Relaxed structures from a DFT study of Sr on Si's site in SiC (P63mc)

They can include metastable forms and reference structures, such as a clean host or a free molecule. Learned potentials proposed many of the starting structures, and made any amorphous part.

A periodic cell (C48Si47Sr, charge -2), relaxed in r2SCAN:
96
Lattice="0 0 10.0772 9.2335 5.3309 0 0 10.6619 0" pbc="T T T"
Si 3.078 5.332 0.009
Si 6.156 10.664 0.009
C 1.536 2.663 1.884
C 4.619 2.667 1.882
C -0.001 5.33 1.882
C 3.077 5.332 1.893
C 6.159 5.33 1.883
C 1.539 8.001 1.883
C 4.615 7.997 1.882
C 7.697 7.994 1.882
C 3.074 10.662 1.884
C 6.156 10.662 1.893
C 7.697 13.331 1.883
C 0.001 0.001 2.305
Si 3.073 1.776 2.512
Si 1.537 4.442 2.511
Si 4.617 4.443 2.511
Si 0 7.113 2.512
Si 3.076 7.109 2.512
Si 6.158 7.106 2.512
Si 4.615 9.774 2.511
Si 7.694 9.772 2.511
Si 6.156 12.44 2.511
Si -0.001 1.774 2.588
Si 7.697 4.444 2.588
Si 1.536 9.776 2.587
C 3.071 1.775 4.411
C 4.604 4.435 4.402
C 1.537 4.457 4.402
C 0 7.115 4.411
C 3.09 7.102 4.403
C 6.16 7.105 4.411
C 4.628 9.766 4.402
C 7.694 9.788 4.402
C 6.143 12.433 4.402
C 7.652 4.418 4.476
C 9.232 7.157 4.477
C 1.581 9.75 4.477
Si 0 0.001 5.041
Si 1.539 2.691 5.046
Si 4.61 2.662 5.038
Si -0.001 5.34 5.037
Si 3.078 5.332 5.032
Si 6.134 5.319 5.046
Si 1.56 7.985 5.047
Si 4.624 7.993 5.038
Si 7.693 8.022 5.046
Si 3.1 10.651 5.047
Si 6.156 10.663 5.033
Si 7.674 13.315 5.046
C 1.548 2.7 6.903
C 4.614 2.665 6.927
C -0.001 5.334 6.926
C 3.077 5.332 6.915
C 6.12 5.323 6.902
C 1.563 7.971 6.904
C 4.619 7.995 6.926
C 7.683 8.032 6.903
C 3.112 10.654 6.904
C 6.156 10.663 6.916
C 7.67 13.303 6.903
C 9.232 5.331 6.979
Si 1.605 0.927 7.541
Si -0.001 3.55 7.549
Si 6.16 3.557 7.549
Si 7.627 6.26 7.539
Si 0.001 8.809 7.541
Si 3.075 8.887 7.549
Si 3.084 3.562 7.569
Si 1.543 6.211 7.569
Si 4.608 6.221 7.569
Si 6.15 8.894 7.569
Si 7.692 11.543 7.569
Si 4.627 11.553 7.569
C 1.907 1.101 9.293
C 7.323 6.437 9.291
C 0.003 8.462 9.295
C -0.001 3.535 9.445
C 6.176 3.567 9.445
C 3.062 8.895 9.445
C 3.131 3.609 9.46
C 1.563 6.147 9.46
C 4.543 6.237 9.46
C 6.104 8.944 9.46
C 7.675 11.481 9.46
C 4.691 11.57 9.46
Si 1.602 2.695 10.047
Sr 9.23 5.333 10.039
Si 6.097 5.372 10.046
Si 1.536 7.928 10.047
Si 7.631 8.03 10.046
Si 3.134 10.702 10.047
Si 7.702 13.26 10.047
Si 4.634 2.677 10.066
Si -0.001 5.311 10.066
Si 4.598 8.007 10.066

A periodic cell (C48Si47Sr, atomic moments summing to 1.3 μB), relaxed in r2SCAN:
96
Lattice="0 0 10.0772 9.2335 5.3309 0 0 10.6619 0" pbc="T T T"
Si 1.586 2.743 0.015
Si 4.631 2.676 0.002
Si 3.078 5.33 0.014
Si 6.076 5.344 0.009
Si 1.571 7.919 0.009
Si 7.642 8.063 0.008
Si 3.168 10.665 0.015
Si 6.154 10.663 0.013
Si 7.665 13.252 0.009
C 1.534 2.664 1.896
C 4.617 2.667 1.885
C 3.076 5.329 1.892
C 6.155 5.33 1.895
C 1.542 7.998 1.894
C 4.615 7.997 1.884
C 7.696 8 1.894
C 3.074 10.66 1.896
C 6.152 10.663 1.892
C 9.232 10.662 1.884
C 7.693 13.329 1.895
C 9.231 5.331 2.197
Si 3.076 1.777 2.521
Si 1.535 4.446 2.522
Si 4.613 4.44 2.522
Si 3.081 7.106 2.521
Si 6.155 7.108 2.52
Si 4.617 9.77 2.522
Si 7.693 9.778 2.521
Si 6.151 12.439 2.522
Si 9.232 12.44 2.52
Si 7.703 4.449 2.573
Si 9.228 7.094 2.575
Si 1.524 9.777 2.575
C 3.073 1.776 4.414
C 4.606 4.436 4.407
C 1.536 4.456 4.407
C 0 7.114 4.414
C 3.09 7.103 4.407
C 6.16 7.106 4.414
C 4.626 9.766 4.407
C 7.695 9.788 4.406
C 6.144 12.434 4.407
C 7.666 4.427 4.47
C 9.232 7.142 4.471
C 1.567 9.757 4.47
Si 0 0.001 5.044
Si 1.54 2.688 5.034
Si 4.612 2.664 5.036
Si 0 5.339 5.037
Si 3.078 5.332 5.029
Si 6.137 5.322 5.036
Si 1.558 7.984 5.036
Si 4.623 7.994 5.037
Si 7.692 8.02 5.037
Si 3.097 10.653 5.035
Si 6.156 10.663 5.03
Si 7.677 13.316 5.036
C 1.551 2.702 6.905
C 4.617 2.667 6.927
C 0 5.333 6.927
C 3.078 5.333 6.913
C 6.12 5.324 6.905
C 1.563 7.971 6.905
C 4.618 7.997 6.927
C 7.684 8.031 6.905
C 3.115 10.655 6.905
C 6.156 10.662 6.913
C 7.671 13.301 6.905
C 9.231 5.331 7.024
Si 1.618 0.935 7.489
Si 6.159 3.556 7.548
Si 7.612 6.268 7.512
Si 0 8.79 7.51
Si 3.079 8.884 7.546
Si 9.232 8.887 7.546
Si 3.092 3.57 7.554
Si 1.546 6.206 7.558
Si 4.601 6.223 7.559
Si 6.147 8.899 7.559
Si 7.689 11.535 7.559
Si 4.637 11.555 7.553
C 1.949 1.125 9.303
C 7.308 6.449 9.315
C 0.006 8.434 9.314
C 6.175 3.566 9.448
C 3.062 8.893 9.448
C 9.231 8.867 9.448
C 4.669 11.57 9.45
C 3.121 3.592 9.45
C 1.557 6.16 9.452
C 4.552 6.233 9.454
C 6.111 8.934 9.452
C 7.674 11.489 9.454
Sr 0.01 0.005 9.906
Si 4.604 8.001 10.075
Si 9.23 10.649 10.076

A periodic cell (C48Si47Sr, charge +2, atomic moments summing to 2.5 μB), relaxed in r2SCAN:
96
Lattice="0 0 10.0772 9.2335 5.3309 0 0 10.6619 0" pbc="T T T"
Si 1.585 2.757 0.012
Si 3.079 5.332 0.005
Si 6.056 5.324 0.013
Si 1.596 7.913 0.012
Si 7.651 8.088 0.012
Si 3.18 10.658 0.012
Si 6.156 10.664 0.005
Si 7.638 13.246 0.013
C 1.537 2.664 1.891
C 4.617 2.667 1.877
C 3.076 5.331 1.881
C 6.157 5.33 1.891
C 1.537 8 1.89
C 4.614 7.998 1.877
C 7.696 7.995 1.89
C 3.075 10.662 1.891
C 6.154 10.663 1.881
C 9.232 10.661 1.877
C 7.694 13.33 1.891
C -0.001 0 2.326
Si 3.084 1.782 2.524
Si 4.604 4.436 2.521
Si 1.537 4.455 2.521
Si 3.086 7.101 2.52
Si 6.146 7.112 2.522
Si 4.626 9.768 2.521
Si 7.692 9.786 2.52
Si 6.143 12.433 2.521
Si 9.232 12.43 2.523
Si 7.641 4.413 2.599
Si 9.231 7.168 2.599
Si 1.589 9.743 2.6
C 3.076 1.777 4.41
C 4.609 4.439 4.402
C 1.537 4.45 4.401
C -0.001 7.109 4.41
C 3.084 7.105 4.401
C 6.155 7.108 4.409
C 4.622 9.77 4.401
C 7.694 9.782 4.401
C 6.148 12.437 4.402
C -0.001 1.796 4.481
C 7.678 4.434 4.481
C 1.554 9.765 4.482
Si 1.553 2.689 5.037
Si 4.616 2.666 5.031
Si 0 5.331 5.03
Si 3.077 5.331 5.023
Si 6.129 5.332 5.036
Si 1.551 7.973 5.036
Si 4.616 7.998 5.03
Si 7.68 8.02 5.036
Si 3.104 10.664 5.037
Si 6.155 10.663 5.023
Si 7.682 13.305 5.037
Si 0 0.001 5.081
C 1.55 2.698 6.906
C 4.618 2.667 6.919
C 0 5.33 6.919
C 3.078 5.332 6.905
C 6.123 5.325 6.905
C 1.56 7.972 6.905
C 4.615 7.998 6.919
C 7.683 8.028 6.905
C 3.111 10.657 6.906
C 6.156 10.663 6.905
C 7.673 13.303 6.905
C -0.001 0.001 7.051
Si 1.617 0.934 7.488
Si 0 3.556 7.537
Si 3.094 3.571 7.542
Si 6.155 3.554 7.538
Si 1.546 6.199 7.542
Si 4.597 6.226 7.542
Si 7.618 6.264 7.488
Si 0 8.797 7.489
Si 3.08 8.885 7.538
Si 6.141 8.902 7.542
Si 7.69 11.53 7.542
Si 4.639 11.557 7.542
C 1.93 1.115 9.314
C 7.309 6.442 9.315
C 0 8.44 9.315
C 0.001 3.532 9.443
C 3.122 3.59 9.441
C 6.176 3.566 9.443
C 1.549 6.166 9.44
C 4.568 6.242 9.44
C 3.06 8.898 9.443
C 6.114 8.922 9.44
C 7.689 11.498 9.44
C 4.67 11.572 9.441
Sr 0.005 0.004 10.034
Si 4.629 2.674 10.074
Si 0 5.317 10.074
Si 4.604 8.005 10.074

A periodic cell (C48Si47Sr, charge -1, atomic moments summing to 0.6 μB), relaxed in r2SCAN:
96
Lattice="0 0 10.0772 9.2335 5.3309 0 0 10.6619 0" pbc="T T T"
Si 3.082 5.32 0.011
Si 6.147 10.671 0.011
C 1.543 2.669 1.891
C 4.624 2.671 1.884
C 0.005 5.333 1.882
C 3.084 5.333 1.893
C 6.165 5.335 1.888
C 1.547 8.002 1.888
C 4.621 8.001 1.882
C 7.702 8.002 1.887
C 3.082 10.665 1.891
C 6.159 10.667 1.893
C 7.702 13.335 1.888
C 0.008 0.006 2.235
Si 3.078 1.778 2.518
Si 1.543 4.443 2.516
Si 4.62 4.443 2.517
Si 0.007 7.112 2.515
Si 3.084 7.109 2.516
Si 6.162 7.114 2.515
Si 4.618 9.778 2.516
Si 7.698 9.78 2.516
Si 6.156 12.443 2.517
Si 0.009 1.771 2.573
Si 7.71 4.452 2.585
Si 1.537 9.786 2.573
C 3.075 1.777 4.417
C 4.609 4.437 4.404
C 1.54 4.456 4.405
C 0.004 7.116 4.411
C 3.095 7.103 4.403
C 6.163 7.109 4.411
C 4.628 9.769 4.405
C 7.697 9.792 4.403
C 6.146 12.437 4.404
C 0.002 1.818 4.471
C 7.663 4.426 4.473
C 1.574 9.757 4.471
Si 0.003 0.003 5.048
Si 1.542 2.688 5.048
Si 4.613 2.664 5.039
Si 0.004 5.34 5.036
Si 3.08 5.331 5.031
Si 6.137 5.324 5.038
Si 1.564 7.987 5.035
Si 4.626 7.997 5.036
Si 7.698 8.024 5.035
Si 3.098 10.655 5.048
Si 6.156 10.665 5.031
Si 7.678 13.316 5.038
C 1.548 2.693 6.912
C 4.616 2.666 6.929
C 0.002 5.335 6.926
C 3.079 5.329 6.914
C 6.12 5.326 6.903
C 1.569 7.968 6.898
C 4.62 7.997 6.926
C 7.684 8.039 6.898
C 3.105 10.658 6.912
C 6.153 10.665 6.914
C 7.672 13.3 6.903
C 9.226 5.328 7.006
Si 0.004 3.553 7.55
Si 6.16 3.557 7.545
Si 7.619 6.272 7.508
Si 0.007 8.794 7.508
Si 1.606 0.928 7.564
Si 3.085 3.561 7.569
Si 1.549 6.206 7.562
Si 4.601 6.223 7.56
Si 3.079 8.89 7.55
Si 6.149 8.901 7.562
Si 7.69 11.535 7.56
Si 4.626 11.554 7.569
C 1.835 1.06 9.339
C 7.284 6.482 9.291
C 0.022 8.399 9.291
C 0.005 3.541 9.447
C 6.189 3.574 9.447
C 3.069 8.897 9.448
C 3.124 3.594 9.461
C 1.569 6.152 9.454
C 4.547 6.241 9.453
C 6.111 8.947 9.455
C 7.678 11.48 9.453
C 4.675 11.571 9.461
Sr 9.107 5.26 9.956
Si 1.59 2.678 10.063
Si 4.631 2.675 10.073
Si 0.008 5.313 10.071
Si 6.07 5.363 10.072
Si 1.579 7.918 10.07
Si 4.604 8.014 10.07
Si 7.645 8.072 10.07
Si 3.114 10.701 10.062
Si 7.68 13.237 10.072

A periodic cell (C48Si47Sr, charge +1, atomic moments summing to 1.9 μB), relaxed in r2SCAN:
96
Lattice="0 0 10.0772 9.2335 5.3309 0 0 10.6619 0" pbc="T T T"
Si 1.585 2.746 0.003
Si 3.078 5.332 0.006
Si 6.069 5.337 -0.001
Si 1.579 7.92 0
Si 7.648 8.071 -0.001
Si 3.17 10.662 0.003
Si 6.155 10.662 0.006
Si 7.657 13.249 -0.001
C 1.538 2.665 1.888
C 4.616 2.666 1.879
C 3.076 5.33 1.885
C 6.154 5.331 1.887
C 1.54 7.997 1.887
C 4.616 7.996 1.878
C 7.695 7.998 1.887
C 3.076 10.661 1.888
C 6.154 10.663 1.885
C 9.232 10.663 1.879
C 7.693 13.329 1.887
C 9.232 5.331 2.321
Si 3.081 1.779 2.521
Si 4.606 4.437 2.518
Si 1.536 4.453 2.519
Si 3.085 7.101 2.518
Si 6.15 7.111 2.52
Si 4.624 9.767 2.519
Si 7.692 9.784 2.518
Si 6.146 12.434 2.518
Si 9.232 12.435 2.519
Si 7.648 4.417 2.59
Si 9.23 7.159 2.59
Si 1.58 9.747 2.591
C 3.076 1.777 4.411
C 4.608 4.438 4.402
C 1.537 4.453 4.402
C 0 7.111 4.41
C 3.086 7.104 4.402
C 6.157 7.108 4.41
C 4.624 9.768 4.402
C 7.694 9.784 4.402
C 6.147 12.436 4.402
C -0.001 1.802 4.475
C 7.673 4.432 4.475
C 1.559 9.762 4.475
Si 1.55 2.689 5.037
Si 4.616 2.666 5.034
Si 0 5.334 5.034
Si 3.078 5.332 5.027
Si 6.13 5.33 5.038
Si 1.553 7.977 5.038
Si 4.618 7.996 5.034
Si 7.684 8.02 5.038
Si 3.103 10.66 5.037
Si 6.156 10.663 5.027
Si 7.681 13.308 5.038
Si 0.001 0.001 5.072
C 1.549 2.697 6.906
C 4.618 2.667 6.922
C -0.001 5.331 6.922
C 3.077 5.333 6.909
C 6.126 5.326 6.906
C 1.559 7.975 6.906
C 4.616 7.997 6.922
C 7.685 8.026 6.905
C 3.109 10.656 6.906
C 6.156 10.662 6.909
C 7.674 13.305 6.906
C 9.232 5.331 7.028
Si 1.61 0.93 7.498
Si 0 3.555 7.542
Si 3.092 3.569 7.549
Si 6.157 3.556 7.543
Si 7.623 6.262 7.511
Si 0 8.803 7.51
Si 3.079 8.885 7.542
Si 4.636 11.556 7.548
Si 1.545 6.205 7.551
Si 4.6 6.224 7.551
Si 6.145 8.898 7.551
Si 7.69 11.534 7.551
C 1.927 1.113 9.31
C 7.322 6.439 9.318
C 0.004 8.454 9.317
C -0.001 3.54 9.444
C 3.12 3.592 9.445
C 6.173 3.564 9.444
C 1.554 6.165 9.445
C 4.556 6.235 9.447
C 3.065 8.892 9.444
C 6.114 8.928 9.445
C 7.677 11.491 9.447
C 4.668 11.569 9.444
Sr 0.005 0.004 10.02
Si 4.628 2.673 10.072
Si 4.606 8.001 10.07
Si 9.231 10.652 10.071

A periodic cell (C48Si47Sr, charge -2), relaxed in r2SCAN:
96
Lattice="0 0 10.0772 9.2335 5.3309 0 0 10.6619 0" pbc="T T T"
Si 4.635 2.684 0.003
Si -0.001 5.314 0.008
Si 3.103 5.337 0.003
Si 6.171 5.34 0.008
Si 1.533 7.97 0.003
Si 4.598 8.014 0.003
Si 3.063 10.67 0.007
Si 6.13 10.67 0.003
Si 7.702 13.302 0.003
C 1.877 2.86 1.749
C 7.345 8.199 1.746
C 0.001 10.26 1.747
C 6.18 5.345 1.894
C 3.133 5.379 1.887
C 1.556 7.921 1.887
C 4.544 8.017 1.887
C 9.231 10.636 1.891
C 3.055 10.673 1.89
C 6.099 10.716 1.887
C 7.677 13.255 1.887
C 4.686 13.351 1.887
Si 3.126 1.827 2.489
Si 1.607 4.459 2.489
Si 4.639 4.455 2.508
Si 3.076 7.106 2.513
Sr 9.223 7.104 2.503
Si 6.1 7.159 2.489
Si 1.522 9.701 2.489
Si 4.59 9.786 2.507
Si 7.622 9.796 2.49
Si 6.153 12.439 2.513
Si 9.231 12.41 2.507
Si 7.712 15.031 2.49
C 3.075 1.787 4.409
C 1.545 4.435 4.409
C 4.623 4.446 4.408
C -0.001 7.1 4.407
C 3.077 7.108 4.405
C 6.157 7.118 4.409
C 1.529 9.77 4.408
C 4.609 9.777 4.407
C 7.686 9.767 4.408
C 6.155 12.438 4.405
C 7.704 15.101 4.409
C 9.232 7.108 4.819
Si 4.619 2.667 5.026
Si 0 5.318 5.021
Si 3.08 5.332 5.026
Si 6.167 5.338 5.022
Si 1.539 7.994 5.025
Si 4.614 7.998 5.026
Si 3.067 10.669 5.021
Si 6.153 10.663 5.025
Si 7.695 13.325 5.026
Si 0.001 0.005 5.11
Si 1.534 2.662 5.109
Si 7.699 7.994 5.11
C 0 5.322 6.919
C 3.09 5.34 6.91
C 6.164 5.335 6.919
C 1.542 7.98 6.91
C 4.603 8.002 6.91
C 3.07 10.666 6.919
C 6.143 10.672 6.909
C 4.631 13.334 6.91
C 7.693 13.312 6.91
C 1.579 2.689 6.992
C 7.653 8.021 6.993
C 0.001 10.614 6.992
Si 1.545 6.207 7.55
Si 4.625 6.23 7.55
Si 3.066 8.886 7.55
Si 7.69 11.539 7.55
Si 4.61 11.561 7.55
Si 1.537 0.891 7.581
Si 0.001 3.55 7.581
Si 3.115 3.575 7.558
Si 7.7 6.222 7.581
Si 0.002 8.842 7.557
Si 6.119 8.908 7.557
Si 6.17 14.217 7.55
C 3.138 3.588 9.407
C 1.548 6.199 9.446
C 4.631 6.236 9.446
C 0.002 8.815 9.406
C 3.058 8.888 9.446
C 6.095 8.921 9.406
C 7.687 11.531 9.446
C 4.604 11.568 9.446
C 6.178 14.22 9.446
C 1.534 0.892 9.469
C 0 3.548 9.469
C 7.703 6.224 9.47
Si 1.605 2.704 10.063
Si 7.626 8.037 10.062
Si 0.001 10.583 10.062

A periodic cell (C48Si47Sr, atomic moments summing to 1.3 μB), relaxed in r2SCAN:
96
Lattice="0 0 10.0772 9.2335 5.3309 0 0 10.6619 0" pbc="T T T"
Si 1.576 2.687 0.006
Si 4.625 2.679 0
Si 0.003 5.327 0.001
Si 3.094 5.332 0
Si 3.076 10.667 0.001
C 7.318 8.235 1.72
C 0.019 10.217 1.72
C 1.735 2.779 1.809
C 0.005 5.32 1.888
C 6.181 5.346 1.891
C 3.111 5.355 1.884
C 1.555 7.937 1.879
C 4.549 8.019 1.876
C 3.071 10.672 1.887
C 6.111 10.706 1.879
C 4.654 13.345 1.884
C 7.68 13.258 1.876
Si 3.095 1.814 2.499
Si 1.579 4.439 2.499
Si 4.626 4.448 2.514
Si 0.004 7.087 2.511
Si 3.074 7.091 2.516
Si 6.063 7.137 2.502
Si 1.579 9.702 2.507
Si 4.6 9.788 2.51
Si 7.652 9.845 2.507
Si 6.139 12.444 2.516
Si 7.674 15.01 2.502
Sr 9.046 7 2.577
C 3.088 1.787 4.41
C 1.553 4.447 4.41
C 4.63 4.45 4.409
C 0.007 7.108 4.404
C 3.087 7.111 4.403
C 6.17 7.121 4.403
C 1.544 9.775 4.407
C 4.62 9.78 4.404
C 7.698 9.777 4.407
C 6.162 12.446 4.403
C 7.713 15.111 4.403
C 0.017 1.787 4.874
Si 4.628 2.673 5.032
Si 0.013 5.331 5.029
Si 3.09 5.338 5.032
Si 6.167 5.338 5.029
Si 1.549 7.991 5.027
Si 4.616 8.006 5.028
Si 3.085 10.674 5.029
Si 6.155 10.673 5.027
Si 7.703 13.322 5.028
Si 1.592 2.696 5.101
Si 7.669 8.031 5.118
Si 0.018 10.622 5.119
C 4.633 2.674 6.915
C 0.006 5.33 6.918
C 3.093 5.34 6.915
C 6.168 5.338 6.919
C 1.549 7.986 6.909
C 4.609 8.001 6.909
C 3.08 10.668 6.918
C 6.151 10.675 6.909
C 7.695 13.318 6.909
C 1.577 2.687 6.983
C 7.671 8.02 6.992
C 0.009 10.629 6.992
Si 0.006 8.84 7.548
Si 3.073 8.89 7.548
Si 6.12 8.912 7.548
Si 7.697 11.543 7.548
Si 0.014 3.563 7.574
Si 3.118 3.576 7.568
Si 1.551 6.212 7.551
Si 4.626 6.228 7.551
Si 7.699 6.221 7.572
Si 1.555 11.558 7.574
Si 4.617 11.564 7.551
Si 6.169 14.219 7.551
C 3.114 3.575 9.429
C 1.549 6.206 9.445
C 4.629 6.231 9.447
C 0.001 8.822 9.41
C 3.063 8.889 9.441
C 6.102 8.917 9.41
C 7.691 11.535 9.441
C 4.61 11.566 9.445
C 6.172 14.22 9.447
C 1.544 0.892 9.46
C 0.005 3.556 9.46
C 7.705 6.226 9.466
Si 7.65 8.039 10.005
Si 0.015 10.602 10.005
Si 6.164 5.335 10.074
Si 1.542 7.974 10.07
Si 4.596 8.008 10.066
Si 6.137 10.676 10.07
Si 7.694 13.304 10.066

A periodic cell (C48Si47Sr, charge +2, atomic moments summing to 1.3 μB), relaxed in r2SCAN:
96
Lattice="0 0 10.0772 9.2335 5.3309 0 0 10.6619 0" pbc="T T T"
C 1.9 2.877 1.74
C 7.321 8.217 1.735
C 0.002 10.215 1.729
C 6.169 5.339 1.89
C 3.118 5.363 1.878
C 1.547 7.94 1.878
C 4.564 8.016 1.878
C 9.232 10.649 1.889
C 3.065 10.668 1.889
C 6.111 10.696 1.879
C 4.664 13.347 1.878
C 7.683 13.269 1.877
Si 4.623 4.447 2.524
Si 1.582 4.521 2.526
Si 3.076 7.106 2.523
Si 6.057 7.11 2.524
Sr 9.219 7.083 2.49
Si 1.587 9.689 2.524
Si 4.602 9.78 2.523
Si 7.646 9.856 2.525
Si 3.166 12.44 2.527
Si 6.152 12.437 2.522
Si 9.231 12.423 2.523
Si 7.644 15.015 2.523
C 3.079 1.781 4.413
C 1.543 4.445 4.413
C 4.62 4.445 4.412
C 0 7.104 4.411
C 3.078 7.109 4.407
C 6.155 7.112 4.411
C 1.538 9.772 4.411
C 4.613 9.777 4.412
C 7.692 9.776 4.412
C 6.155 12.44 4.407
C 7.697 15.102 4.41
C 0.001 1.782 4.844
Si 4.63 2.672 5.04
Si 0.002 5.333 5.044
Si 3.091 5.34 5.04
Si 6.155 5.331 5.042
Si 1.541 7.983 5.039
Si 4.604 8.005 5.04
Si 3.08 10.663 5.044
Si 6.144 10.671 5.04
Si 7.694 13.312 5.039
Si 1.599 2.702 5.105
Si 7.637 8.034 5.109
Si 0.001 10.595 5.107
C 0.001 5.327 6.925
C 3.086 5.34 6.918
C 6.16 5.334 6.924
C 1.542 7.986 6.917
C 4.606 8 6.918
C 3.075 10.665 6.926
C 6.148 10.67 6.918
C 4.628 13.331 6.918
C 7.691 13.316 6.916
C 1.562 2.679 6.976
C 7.671 8.012 6.978
C 0.001 10.636 6.977
Si 3.115 3.576 7.55
Si 0 8.841 7.547
Si 0.002 3.563 7.562
Si 1.545 6.213 7.552
Si 4.622 6.227 7.553
Si 7.688 6.217 7.561
Si 3.07 8.886 7.552
Si 6.118 8.907 7.551
Si 1.548 11.548 7.563
Si 7.691 11.543 7.553
Si 4.614 11.559 7.553
Si 6.165 14.217 7.552
C 3.124 3.58 9.424
C 1.546 6.207 9.448
C 4.628 6.231 9.448
C 0.001 8.829 9.418
C 3.065 8.888 9.448
C 6.11 8.913 9.423
C 7.691 11.537 9.447
C 4.61 11.562 9.448
C 6.171 14.219 9.447
C 1.537 0.889 9.462
C -0.001 3.554 9.462
C 7.697 6.221 9.463
Si 1.585 2.693 9.989
Si 7.645 8.027 9.985
Si 0 10.601 9.982
Si 0.001 5.332 10.072
Si 3.094 5.343 10.066
Si 6.156 5.33 10.073
Si 1.543 7.974 10.065
Si 4.596 8.004 10.065
Si 3.078 10.663 10.072
Si 6.139 10.676 10.067
Si 4.636 13.335 10.066
Si 7.69 13.305 10.064

A periodic cell (C48Si47Sr, charge +2, atomic moments summing to 2.5 μB), relaxed in r2SCAN:
96
Lattice="0 0 10.0772 9.2335 5.3309 0 0 10.6619 0" pbc="T T T"
C 1.909 2.879 1.734
C 7.322 8.21 1.735
C 9.232 15.563 1.735
C 6.173 5.341 1.889
C 3.125 5.365 1.875
C 1.543 7.937 1.875
C 4.562 8.02 1.875
C 9.232 10.639 1.888
C 3.058 10.672 1.888
C 6.106 10.695 1.875
C 7.688 13.268 1.875
C 4.669 13.351 1.875
Sr 0.001 1.777 2.509
Si 1.59 4.524 2.522
Si 4.631 4.451 2.522
Si 3.075 7.107 2.52
Si 6.056 7.109 2.523
Si 1.583 9.686 2.522
Si 4.597 9.782 2.52
Si 7.641 9.856 2.522
Si 3.173 12.443 2.522
Si 6.153 12.438 2.52
Si 9.23 12.418 2.521
Si 7.646 15.018 2.523
C 3.076 1.78 4.41
C 1.54 4.44 4.41
C 4.621 4.445 4.41
C -0.001 7.102 4.409
C 3.077 7.108 4.403
C 6.155 7.111 4.411
C 1.534 9.773 4.41
C 4.611 9.776 4.409
C 7.692 9.77 4.41
C 6.155 12.439 4.403
C 7.696 15.103 4.411
C 9.232 7.108 4.856
Si 4.629 2.672 5.037
Si 0.001 5.332 5.044
Si 3.09 5.338 5.038
Si 6.154 5.33 5.044
Si 1.54 7.982 5.037
Si 4.603 8.003 5.038
Si 3.079 10.662 5.044
Si 6.143 10.67 5.037
Si 7.694 13.312 5.038
Si 1.598 2.7 5.115
Si 7.636 8.03 5.116
Si -0.001 10.594 5.116
C 0 5.326 6.926
C 3.086 5.337 6.915
C 6.16 5.333 6.926
C 1.541 7.986 6.915
C 4.607 8 6.916
C 3.073 10.664 6.926
C 6.148 10.669 6.915
C 4.626 13.331 6.915
C 7.693 13.317 6.915
C 1.56 2.678 6.983
C 7.673 8.009 6.985
C 0.001 10.636 6.985
Si 0.001 3.564 7.571
Si 3.115 3.575 7.55
Si 1.545 6.212 7.55
Si 4.621 6.228 7.551
Si 7.687 6.215 7.57
Si 0.001 8.842 7.55
Si 3.07 8.884 7.551
Si 6.119 8.907 7.55
Si 1.548 11.546 7.571
Si 7.69 11.543 7.551
Si 4.613 11.559 7.55
Si 6.165 14.214 7.551
C 3.129 3.583 9.423
C 1.546 6.204 9.445
C 4.629 6.233 9.445
C 0.002 8.827 9.423
C 3.062 8.888 9.445
C 6.106 8.915 9.423
C 7.689 11.535 9.445
C 4.607 11.564 9.445
C 6.173 14.219 9.445
C 1.537 0.89 9.47
C 0 3.552 9.47
C 7.698 6.221 9.469
Si 1.59 2.695 9.987
Si 7.643 8.026 9.988
Si -0.001 10.603 9.988
Si 0 5.333 10.071
Si 3.097 5.346 10.063
Si 6.154 5.33 10.071
Si 1.542 7.972 10.063
Si 4.594 8.005 10.063
Si 3.079 10.661 10.071
Si 6.136 10.677 10.063
Si 4.639 13.336 10.063
Si 7.691 13.303 10.063

A periodic cell (C48Si47Sr, charge -1, atomic moments summing to 0.7 μB), relaxed in r2SCAN:
96
Lattice="0 0 10.0772 9.2335 5.3309 0 0 10.6619 0" pbc="T T T"
Si 1.606 2.691 0.002
Si 4.633 2.682 0.004
Si 0.003 5.322 0.004
Si 3.1 5.333 0.003
Si 6.168 5.336 0.004
Si 1.536 7.971 0.003
Si 3.068 10.667 0.008
Si 7.701 13.305 0
C 7.223 8.282 1.695
C 1.819 2.817 1.784
C 0.021 10.295 1.772
C 0.004 5.309 1.89
C 6.188 5.344 1.893
C 3.131 5.365 1.888
C 1.563 7.93 1.889
C 4.543 8.021 1.879
C 3.064 10.668 1.889
C 6.097 10.713 1.881
C 4.674 13.343 1.888
C 7.682 13.259 1.886
Sr 9.053 7.158 2.433
Si 3.107 1.815 2.502
Si 1.607 4.441 2.501
Si 4.638 4.444 2.516
Si 0.009 7.086 2.514
Si 3.07 7.096 2.518
Si 6.041 7.125 2.516
Si 1.535 9.712 2.502
Si 4.584 9.792 2.515
Si 7.632 9.867 2.517
Si 6.151 12.449 2.518
Si 7.724 15.026 2.501
C 3.085 1.781 4.415
C 1.552 4.433 4.413
C 4.628 4.442 4.412
C 0.007 7.1 4.41
C 3.085 7.103 4.409
C 6.167 7.114 4.41
C 1.542 9.765 4.414
C 4.618 9.774 4.409
C 7.697 9.764 4.411
C 6.163 12.436 4.408
C 7.711 15.099 4.411
C 0.012 1.771 4.758
Si 0.015 5.321 5.028
Si 3.086 5.327 5.032
Si 6.173 5.326 5.028
Si 1.547 7.993 5.031
Si 4.617 7.998 5.031
Si 3.074 10.667 5.027
Si 6.156 10.663 5.031
Si 4.623 13.324 5.032
Si 7.703 13.323 5.031
Si 1.541 2.655 5.092
Si 7.718 7.987 5.111
Si 0.014 10.667 5.096
C 0.006 5.321 6.923
C 3.094 5.336 6.916
C 6.169 5.334 6.923
C 1.546 7.979 6.914
C 4.608 7.998 6.913
C 3.077 10.664 6.922
C 6.151 10.67 6.913
C 4.635 13.332 6.916
C 7.698 13.312 6.914
C 1.581 2.682 6.983
C 7.665 8.015 6.991
C 0.008 10.617 6.983
Si 3.069 8.886 7.549
Si 6.125 8.904 7.545
Si 7.697 11.54 7.549
Si 4.613 11.56 7.55
Si 0.015 3.549 7.574
Si 3.113 3.568 7.56
Si 1.55 6.208 7.552
Si 4.628 6.224 7.55
Si 7.709 6.213 7.575
Si 0.006 8.846 7.556
Si 1.543 11.551 7.579
Si 6.171 14.214 7.552
C 3.129 3.582 9.418
C 1.55 6.201 9.449
C 4.631 6.233 9.447
C 0.002 8.822 9.413
C 3.058 8.887 9.444
C 6.089 8.925 9.408
C 7.69 11.534 9.446
C 4.606 11.569 9.445
C 6.177 14.22 9.45
C 0.004 3.55 9.472
C 7.707 6.222 9.477
C 1.54 11.55 9.469
Si 7.628 8.042 9.981
Si 4.586 8.009 10.068
Si 0.019 10.581 10.066
Si 6.13 10.684 10.069
